Relaxed structures from a DFT study of an O vacancy near the interface of Hf0.5Zr0.5O2/SiO2 on Si(001)

They can include metastable forms and reference structures, such as a clean host or a free molecule. Learned potentials proposed many of the starting structures, and made any amorphous part.

A periodic cell (H8Hf34O259Si244Zr32), relaxed in HSE06:
577
Lattice="10.8885 10.8885 0 -10.8885 10.8885 0 1.0861 -0.355 38.0228" pbc="T T T"
O -2.571 8.098 0.194
O -8.032 13.606 0.161
O 2.858 13.606 0.162
O -2.558 18.999 0.22
Si -1.432 9.254 0.258
Si -6.857 14.731 0.294
Si 4.034 14.73 0.303
Si -1.412 20.148 0.274
Si 1.6 1.715 0.425
Si -3.696 6.957 0.449
Si 2.009 7.048 0.38
Si -6.779 9.388 0.434
Si 4.111 9.384 0.438
Si 1.6 12.606 0.422
Si 2.016 17.934 0.376
Si -3.671 17.855 0.503
Si -1.706 3.557 0.623
Si -3.379 12.68 0.584
Si 7.509 12.67 0.593
Si -1.706 14.455 0.626
Si 0.241 8.141 1.545
Si -8.055 10.937 1.633
Si 2.831 10.935 1.63
Si 0.253 19.025 1.554
Si 3.027 5.453 1.723
Si -5.248 8.177 1.734
Si -2.407 10.893 1.714
Si 8.49 10.893 1.728
Si -5.215 13.664 1.667
Si 5.673 13.658 1.671
Si 3.028 16.342 1.727
Si -2.587 5.38 1.778
Si 5.642 8.183 1.751
Si -2.571 16.267 1.811
Si 0.106 2.75 1.861
Si 0.106 13.64 1.859
Si -1.11 6.784 2.986
Si -9.355 9.526 3.005
Si 1.526 9.526 3
Si -3.856 9.557 3.042
Si -6.614 12.263 2.987
Si 4.272 12.259 2.988
Si -1.095 17.676 3.005
Si 1.56 4.151 3.072
Si -6.541 6.795 3.126
Si 4.344 6.793 3.129
Si 7.038 9.561 3.054
Si 1.561 15.038 3.073
Si -1.1 1.285 3.2
Si -3.959 4.105 3.155
Si -1.104 12.17 3.192
Si -3.962 14.991 3.164
Si -2.537 2.705 4.437
Si 0.208 5.484 4.435
Si -7.971 8.184 4.388
Si -2.483 8.156 4.368
Si 2.912 8.184 4.386
Si -5.255 10.906 4.383
Si 5.633 10.908 4.389
Si -7.959 13.624 4.383
Si -2.538 13.588 4.437
Si 2.93 13.622 4.384
Si 0.216 16.369 4.447
Si -2.479 19.046 4.377
Si -5.242 5.462 4.537
Si -10.628 10.828 4.501
Si 0.257 10.829 4.497
Si -5.244 16.35 4.54
Si -1.155 4.087 5.774
Si 4.253 4.077 5.807
Si -3.829 6.83 5.804
Si 1.565 6.839 5.777
Si -6.6 9.538 5.763
Si -1.153 9.489 5.794
Si 4.285 9.537 5.762
Si -3.905 12.244 5.779
Si 6.983 12.249 5.78
Si -9.28 12.255 5.791
Si 1.606 12.254 5.789
Si -1.155 14.972 5.775
Si 4.255 14.966 5.805
Si -3.83 17.718 5.807
Si 1.572 17.728 5.782
Si -1.15 20.38 5.8
Si 0.214 2.725 7.133
Si 2.908 5.469 7.135
Si -5.224 8.187 7.139
Si 5.662 8.187 7.139
Si -2.524 10.88 7.114
Si 8.365 10.883 7.115
Si -5.249 13.611 7.141
Si 0.214 13.611 7.134
Si 5.639 13.613 7.142
Si 2.913 16.356 7.138
Si -2.495 5.445 7.166
Si 0.207 8.153 7.165
Si -7.934 10.902 7.163
Si 2.953 10.901 7.162
Si -2.495 16.331 7.166
Si 0.21 19.041 7.168
Si -1.171 1.359 8.476
Si -3.888 4.079 8.499
Si 1.561 4.112 8.492
Si -6.592 6.807 8.492
Si -1.144 6.803 8.539
Si 4.294 6.806 8.49
Si -9.315 9.526 8.5
Si -3.86 9.543 8.504
Si 1.571 9.525 8.498
Si 7.027 9.544 8.503
Si -1.172 12.246 8.476
Si -6.573 12.264 8.527
Si 4.315 12.264 8.525
Si -3.888 14.965 8.499
Si 1.562 15 8.492
Si -1.143 17.691 8.539
Si 2.954 2.782 9.84
Si 0.17 10.865 9.829
Si 11.059 10.867 9.829
Si 2.954 13.67 9.84
Si -5.239 5.444 9.863
Si 0.211 5.439 9.889
Si 5.648 5.443 9.861
Si -7.934 8.179 9.86
Si -2.521 8.175 9.881
Si 2.953 8.179 9.86
Si 8.367 8.175 9.879
Si -5.192 10.91 9.873
Si 5.695 10.91 9.872
Si -2.539 13.593 9.856
Si 8.35 13.594 9.857
Si 0.212 16.327 9.889
Si 1.561 1.377 11.075
Si 1.561 12.265 11.075
Si -1.202 4.083 11.2
Si -3.9 6.814 11.222
Si 1.587 6.82 11.22
Si 6.987 6.814 11.219
Si -6.532 9.532 11.201
Si 4.356 9.532 11.2
Si -1.202 14.971 11.198
Si 1.587 17.708 11.22
Si 4.316 4.105 11.273
Si -1.181 9.537 11.266
Si 9.707 9.537 11.265
Si -3.86 12.246 11.29
Si 7.028 12.246 11.29
Si 4.317 14.993 11.273
Si 0.174 2.652 12.437
Si -7.921 10.973 12.404
Si 2.968 10.972 12.403
Si 0.175 13.541 12.436
Si -2.551 5.462 12.577
Si 2.967 5.518 12.61
Si -5.205 8.18 12.636
Si 0.221 8.173 12.58
Si 5.683 8.179 12.635
Si -2.551 16.351 12.575
Si 2.967 16.406 12.609
Si 0.221 19.062 12.579
Si -2.555 10.849 12.7
Si 8.333 10.849 12.7
Si -5.21 13.619 12.66
Si 5.678 13.619 12.661
Si 1.532 4.044 13.709
Si -9.221 9.605 13.747
Si 1.668 9.605 13.747
Si 1.532 14.932 13.708
Si -1.159 6.817 13.93
Si -6.61 12.204 13.929
Si -1.103 12.212 13.932
Si 4.278 12.204 13.928
Si 9.785 12.211 13.932
Si -1.159 17.706 13.928
Si -3.877 15.014 14.029
Si 7.012 15.012 14.031
Si -6.635 6.925 14.054
Si 4.254 6.924 14.055
Si -3.882 9.479 14.153
Si 7.007 9.478 14.152
Si 2.623 2.523 15.071
Si 0.044 5.18 15.065
Si 2.624 13.411 15.07
Si 0.044 16.07 15.063
Si 0.564 0.188 15.166
Si -2.165 2.968 15.195
Si -7.607 8.783 15.222
Si 3.282 8.783 15.221
Si -5.788 10.405 15.229
Si 5.101 10.405 15.229
Si 0.564 11.077 15.166
Si -2.165 13.859 15.192
Si -5.033 5.772 15.322
Si 5.856 5.772 15.323
Si -2.643 7.848 15.471
Si 8.245 7.848 15.47
O 1.564 1.399 15.601
O 1.565 12.288 15.601
O -1.049 4.085 15.667
O -1.049 14.975 15.665
O -3.822 6.767 15.772
O 7.067 6.768 15.772
H 0.828 5.805 16.152
H 0.828 16.695 16.15
O 3.047 3.329 16.415
O 3.047 14.218 16.415
O -2.717 13.099 16.529
O 8.174 13.095 16.532
O 0.328 10.262 16.571
H -5.508 10.833 16.63
H 5.382 10.833 16.629
O 0.328 21.15 16.571
O 5.128 5.413 16.735
O 2.506 8.673 16.695
O 5.125 16.303 16.732
O 2.505 19.561 16.695
O -1.972 8.108 16.956
O -1.971 18.996 16.956
Si 1.301 9.381 17.543
Si 1.3 20.269 17.544
O -4.409 14.456 17.924
O 6.48 14.457 17.918
Si 2.585 3.398 17.963
O -0.844 5.944 18.005
Si -3.023 13.629 18.025
Si 7.865 13.629 18.027
Si 2.586 14.287 17.962
O -0.844 16.832 18.005
O 1.07 4.009 18.087
Si 5.315 4.662 18.143
O 1.071 14.898 18.087
Si 5.315 15.552 18.14
Si -1.09 7.533 18.203
O 0.349 8.268 18.225
Si -1.091 18.421 18.203
O 0.348 19.157 18.227
O -1.662 3.507 18.503
O -1.661 14.395 18.502
O 3.826 4.219 18.637
O -8.238 12.81 18.588
O 2.653 12.81 18.587
O 3.827 15.108 18.636
Si -0.384 4.523 18.651
O -8.911 10.279 18.707
O 1.977 10.279 18.707
Si -0.383 15.412 18.651
O -3.415 12.421 18.997
O 7.467 12.428 19.005
O -4.956 5.588 19.317
O 5.931 5.587 19.322
Si -8.828 11.665 19.543
Si 2.061 11.666 19.543
O -1.856 7.779 19.64
O -1.858 18.666 19.64
O 0.554 1.263 19.922
O 0.555 12.155 19.92
O -4.241 10.119 20.006
O 6.643 10.122 20.012
O -0.169 4.762 20.227
O -0.169 15.65 20.227
Si -3.364 11.47 20.288
Si 7.521 11.472 20.293
O -1.774 11.163 20.488
O 9.111 11.163 20.486
Si -4.516 5.231 20.836
Si -4.515 16.12 20.84
O -7.96 11.512 20.891
O 2.931 11.51 20.89
Si -0.509 1.044 21.091
O -3.068 4.592 21.118
Si -0.506 11.935 21.091
O -3.067 15.481 21.121
Si -1.678 8.026 21.238
Si -1.679 18.913 21.238
Hf -4.892 8.836 21.334
Hf 5.998 8.836 21.34
O -4.53 6.706 21.528
O 6.36 6.706 21.532
O -5.605 15.087 21.486
O 5.281 15.087 21.479
O -0.503 8.976 21.617
O -0.504 19.867 21.613
O 3.263 5.798 21.727
O -3.824 12.137 21.675
O 7.068 12.137 21.684
O 3.258 16.686 21.718
Zr -1.165 4.499 21.842
Zr -1.163 15.388 21.844
O -0.858 2.436 21.918
O -6.738 8.273 21.936
O 4.153 8.274 21.946
O -0.856 13.325 21.92
O -3.025 8.603 22.046
O 7.866 8.603 22.049
O -1.555 6.622 22.096
O -1.554 17.512 22.098
O 2.857 3.188 22.215
O 1.563 7.724 22.21
O 2.858 14.073 22.21
Si 3.892 15.293 22.242
O 1.56 18.615 22.202
Si 3.896 4.405 22.25
O 0.135 0.307 22.385
Si 3.029 7.223 22.434
O 0.143 11.196 22.381
Si 3.025 18.111 22.425
O -5.461 10.291 22.623
O 5.434 10.289 22.635
Hf -7.754 11.969 22.803
Hf 3.139 11.967 22.801
O 0.394 4.818 23.192
Zr 0.699 9.262 23.167
O 0.396 15.706 23.192
Zr 0.695 20.146 23.164
O -8.3 10.006 23.316
O 2.595 10.007 23.322
Zr -3.301 6.67 23.364
Zr -3.298 17.56 23.371
Hf -4.307 11.778 23.57
Hf 6.585 11.779 23.58
O -6.006 12.844 23.612
O 4.885 12.843 23.619
O 1.587 1.858 23.764
O 1.592 12.741 23.763
O 3.846 4.628 23.906
O -4.419 5.051 23.868
O 3.844 15.519 23.897
O -4.419 15.943 23.875
Hf -0.453 1.586 23.985
O -2.032 4.912 23.979
Hf -0.45 12.47 23.987
O -2.478 12.9 24.044
O 8.41 12.91 24.047
O -2.031 15.797 23.979
O 3.352 7.238 24.104
O -5.007 7.645 24.097
O 5.885 7.644 24.106
O 3.349 18.129 24.095
Hf 1.849 3.862 24.228
Zr -6.448 9.236 24.175
Zr 4.447 9.235 24.184
Hf 1.849 14.747 24.226
O 0.588 7.865 24.727
O 0.583 18.751 24.722
Zr -0.458 6.061 24.781
O -2.159 7.484 24.828
O -0.253 10.667 24.798
O 10.629 10.681 24.811
Zr -0.46 16.942 24.79
O -2.161 18.365 24.84
O -4.653 10.196 24.942
Hf 5.045 5.957 25.048
O 6.247 10.196 24.957
Hf 5.039 16.846 25.034
O -7.184 11.246 25.132
O 3.72 11.238 25.141
Zr -3.379 14.539 25.075
Zr 7.512 14.546 25.079
O 0.112 3.097 25.318
O 0.117 13.982 25.312
O 1.385 5.51 25.505
O 1.391 16.4 25.501
O -4.317 12.608 25.569
O 6.577 12.612 25.578
Zr -6.354 13.114 25.774
Zr 4.541 13.113 25.78
O 2.71 13.926 25.948
O 2.703 3.042 25.954
O -5.3 14.941 25.984
O 5.59 14.946 25.979
Hf 2.156 7.343 26.077
O -7.19 8.802 26.084
O 3.709 8.794 26.092
Hf 2.152 18.237 26.07
O -4.176 6.296 26.366
O 6.707 6.297 26.384
O 3.762 6.063 26.576
O -2.263 9.786 26.582
O 8.63 9.786 26.602
O 3.765 16.962 26.566
O -1.103 6.024 26.657
O -1.094 16.914 26.667
Hf -2.586 7.618 26.83
Hf 8.31 7.604 26.849
Hf -0.348 10.464 26.846
Zr -4.059 10.67 26.813
Zr 6.833 10.665 26.829
O 1.466 0.814 26.946
O 1.281 9.145 26.943
Hf 10.536 10.48 26.859
O 1.47 11.688 26.922
O 1.265 20.041 26.94
O -2.9 3.773 26.986
Zr -7.865 10.498 26.982
Zr 3.029 10.493 26.982
O -2.898 14.661 26.972
O -0.944 12.377 27.127
O -0.943 1.509 27.153
Hf 0.923 2.748 27.217
Hf 0.932 13.625 27.219
O -6.178 11.808 27.401
O 4.72 11.807 27.411
O -4.361 8.825 27.606
O 6.533 8.826 27.631
Zr -4.392 4.96 27.942
Zr -4.385 15.834 27.954
O 1.905 6.895 28.119
O -0.917 7.948 28.09
O 1.905 17.792 28.109
O -0.926 18.826 28.119
O -3.616 12.058 28.236
O -0.501 3.961 28.301
O 7.282 12.068 28.251
O -0.495 14.831 28.268
O 2.245 3.773 28.404
O 2.253 14.67 28.387
Hf -2.01 13.418 28.461
Hf 8.874 13.438 28.481
O -5.975 14.572 28.511
O 4.923 14.563 28.495
Zr 3.361 5.485 28.568
O -2.873 6.217 28.598
Zr 3.352 16.383 28.557
O -2.862 17.082 28.609
Hf -0.941 5.909 28.807
Hf -0.929 16.77 28.835
O -5.676 6.416 28.904
O 5.209 6.419 28.919
O -0.266 10.349 28.934
O -8.126 9.731 28.958
O 2.774 9.729 28.965
O 10.609 10.355 28.951
Zr 0.828 8.534 29.059
Zr 0.82 19.422 29.059
Zr -5.286 12.797 29.271
Zr 5.609 12.81 29.265
Hf -5.089 8.349 29.45
O 0.924 12.765 29.431
O 0.889 1.885 29.473
Hf 5.794 8.344 29.468
O -3.589 14.372 29.484
O 7.295 14.404 29.511
O -5.472 10.48 29.693
O 5.423 10.476 29.704
O -7.154 12.405 29.966
O 3.761 12.411 29.981
O 0.171 6.946 30.191
O 0.201 17.834 30.195
Hf 2.349 2.97 30.293
O -1.625 12.78 30.342
Hf 2.358 13.863 30.284
O -3.481 8.252 30.442
O 9.222 12.83 30.393
O 2.923 15.975 30.438
O 2.911 5.096 30.454
O 7.401 8.223 30.46
Hf -7.256 10.362 30.597
Hf 3.636 10.376 30.597
Zr -0.001 11.388 30.66
Zr 10.907 11.373 30.688
O -1.334 15.569 30.829
O -1.426 4.713 30.905
O -6.454 8.476 30.939
O 4.437 8.488 30.976
O 0.887 9.368 30.97
O 0.894 20.265 30.974
O -5.055 13.428 31.33
O 5.858 13.482 31.348
Zr -2.965 14.147 31.491
Zr 7.924 14.129 31.5
O 1.983 0.836 31.696
O 1.023 3.72 31.715
O 1.976 11.746 31.677
O 1.063 14.59 31.716
Si -3.188 8.404 32.024
Si 7.749 8.424 32.021
Si -0.292 15.404 32.044
Si -0.334 4.526 32.072
O 3.477 3.377 32.164
Hf 0.262 7.88 32.229
O 3.488 14.249 32.159
O -3.789 15.842 32.182
Hf 0.32 18.753 32.239
O 2.405 7.22 32.337
O -1.719 7.859 32.28
O 2.438 18.115 32.338
O -1.676 18.767 32.275
O -3.437 9.946 32.429
O 7.496 9.973 32.391
O -1.024 10.993 32.352
O 9.89 11.049 32.389
Zr 2.497 5.194 32.553
Si -6.068 13.503 32.605
Si 4.827 13.504 32.613
Zr 2.562 16.093 32.551
O 0.336 5.833 32.722
O -3.085 12.597 32.7
O 7.8 12.611 32.724
O 0.363 16.713 32.708
O -4.391 7.553 32.793
O -7.609 9.825 32.76
O 3.235 9.85 32.768
O 6.551 7.617 32.852
O 4.747 16.794 32.929
Si -4.406 5.777 32.981
Hf -6.715 7.904 33.011
Hf 4.071 7.959 33.034
Si -2.49 11.136 33.011
Si 8.415 11.153 33.028
O -6.608 12.015 32.981
O 4.289 12.006 32.961
O 4.77 5.982 33.051
Si -8.1 11.334 33.081
Si 2.771 11.373 33.067
O -1.121 3.603 33.187
Si 6.415 5.973 33.196
O -1.091 14.491 33.16
O -5.464 14.219 33.939
O 5.435 14.206 33.95
O 0.31 8.732 34.015
O 0.319 19.631 34.018
O 1.963 0.751 34.401
O 1.952 11.677 34.388
O 2.455 5.242 34.504
O -3.607 5.795 34.468
O 2.471 16.11 34.506
O -2.621 10.975 34.635
O 8.251 10.969 34.643
O -3.66 16.752 34.603
Si -0.88 3.433 34.844
Si -0.878 14.332 34.817
O 3.435 7.651 34.898
O 3.514 18.495 34.875
O 0.642 2.856 35.163
O 0.64 13.766 35.172
O -1.602 7.452 35.31
O -2.077 13.406 35.335
O -1.575 18.35 35.346
O 3.495 2.528 35.426
O -1.214 4.902 35.408
Si -0.125 8.147 35.444
O 3.499 13.423 35.43
O 8.813 13.389 35.361
O -1.223 15.8 35.382
Si 1.976 1.924 35.531
Si -2.388 6.048 35.51
Si 2.467 6.495 35.529
Si 1.972 12.835 35.533
Si -5.772 13.69 35.465
Si 5.119 13.691 35.48
Si 2.512 17.373 35.515
Si -0.09 19.044 35.453
Si -3.063 12.151 35.648
O -4.672 12.48 35.602
O 6.213 12.475 35.622
Si -2.363 16.956 35.571
Si 7.82 12.14 35.669
O 0.963 7.014 35.818
O 1.014 17.921 35.802
O -0.088 9.226 36.688
O -5.452 14.688 36.715
O 5.442 14.691 36.725
O -0.058 20.114 36.705
O 1.888 1.239 36.996
O 2.891 5.919 36.988
O -3.037 6.018 37.006
O 1.887 12.138 36.992
O 2.911 16.801 36.985
O -2.993 16.892 37.065
H -5.052 9.611 37.246
H 5.841 9.602 37.249
O -2.727 11.701 37.151
O 8.157 11.677 37.166
H -0.138 3.606 37.31
H -0.146 14.521 37.316
O -6.786 7.91 37.987
O 4.11 7.901 37.99
